Relaxed structures from a DFT study of gaseous SnF4(NH3); name: amminetetrafluorotin

They can include metastable forms and fragments. An ion may have rearranged or come apart. Learned potentials proposed many of the starting structures.

The neutral form of SnF4(NH3) (4 F, 3 H, 1 N and 1 Sn atoms, singlet), relaxed in ωB97X-D3(BJ):
9
pbc="F F F"
Sn -0.862 -0.492 -0.058
F 0.26 -1.829 -0.836
F -1.343 1.013 -1.135
F -2.507 -1.429 -0.165
F -0.809 -0.265 1.839
N 1.095 0.625 0.074
H 1.035 1.481 -0.469
H 1.842 0.044 -0.293
H 1.289 0.852 1.044

The cation of SnF4(NH3) (4 F, 3 H, 1 N and 1 Sn atoms, charge +1, doublet), relaxed in ωB97X-D3(BJ):
9
pbc="F F F"
Sn -0.034 -2.037 -0.478
F -1.775 -2.279 -1.097
F 0.336 -2.881 1.141
F 1.29 -2.237 -1.776
F 0.024 -0.146 -0.039
N 0.04 2.396 0.564
H 0.016 1.367 0.33
H -0.73 2.839 1.071
H 0.832 2.978 0.285

The anion of SnF4(NH3) (4 F, 3 H, 1 N and 1 Sn atoms, charge -1, doublet), relaxed in ωB97X-D3(BJ):
9
pbc="F F F"
Sn -0.695 -0.926 0.071
F 0.451 -1.562 -1.484
F -1.31 0.624 -0.99
F -2.38 -1.936 -0.239
F -1.129 0.06 1.806
N 1.146 0.745 0.216
H 0.744 1.353 -0.488
H 2.089 0.474 -0.025
H 1.084 1.169 1.132

The neutral form of SnF3(NH3) (3 F, 3 H, 1 N and 1 Sn atoms, doublet), relaxed in ωB97X-D3(BJ):
8
pbc="F F F"
Sn -0.609 -1.098 0.57
F -1.479 -1.121 -1.19
F 1.262 -1.686 0.658
F -1.186 0.284 1.839
N 0.392 0.706 -0.366
H 0.176 1.531 0.185
H 1.397 0.559 -0.383
H 0.047 0.825 -1.312

The cation of SnF3(NH3) (3 F, 3 H, 1 N and 1 Sn atoms, charge +1, singlet), relaxed in ωB97X-D3(BJ):
8
pbc="F F F"
Sn -0.354 -0.99 0.241
F -1.36 -1.395 -1.272
F 1.251 -1.912 0.436
F -1.311 -0.669 1.805
N 0.352 0.985 -0.24
H 0.028 1.674 0.444
H 1.375 1.022 -0.254
H 0.02 1.285 -1.16

The anion of SnF3(NH3) (3 F, 3 H, 1 N and 1 Sn atoms, charge -1, singlet), relaxed in ωB97X-D3(BJ):
8
pbc="F F F"
Sn -0.092 -1.931 0.834
F -1.599 -0.621 1.015
F 1.324 -0.609 1.353
F 0.137 -1.632 -1.135
N 0.071 1.499 -0.645
H 0.128 0.737 -1.317
H 0.808 1.275 0.02
H -0.778 1.282 -0.126
